Relaxed crystal structures

Ba3GeO5 (I4/mcm), relaxed in PBE:
{"group": "I4/mcm", "cell": {"a": 7.384, "c": 11.726}, "sites": [["Ba", "4a", 0, 0, 0.25], ["Ba", "8h", 0.3162, 0.8162, 0], ["Ge", "4b", 0, 0.5, 0.25], ["O", "4c", 0, 0, 0], ["O", "16l", 0.1351, 0.6351, 0.1569]]}

Y2Ge2O7 (C2/m), relaxed in PBE:
{"group": "C2/m", "cell": {"a": 7.042, "b": 9.239, "c": 5.014, "beta": 102.42}, "sites": [["Y", "4g", 0, 0.3071, 0], ["Ge", "4i", 0.2284, 0, 0.4076], ["O", "2c", 0, 0, 0.5], ["O", "4i", 0.3987, 0, 0.7237], ["O", "8j", 0.2387, 0.1582, 0.2106]]}
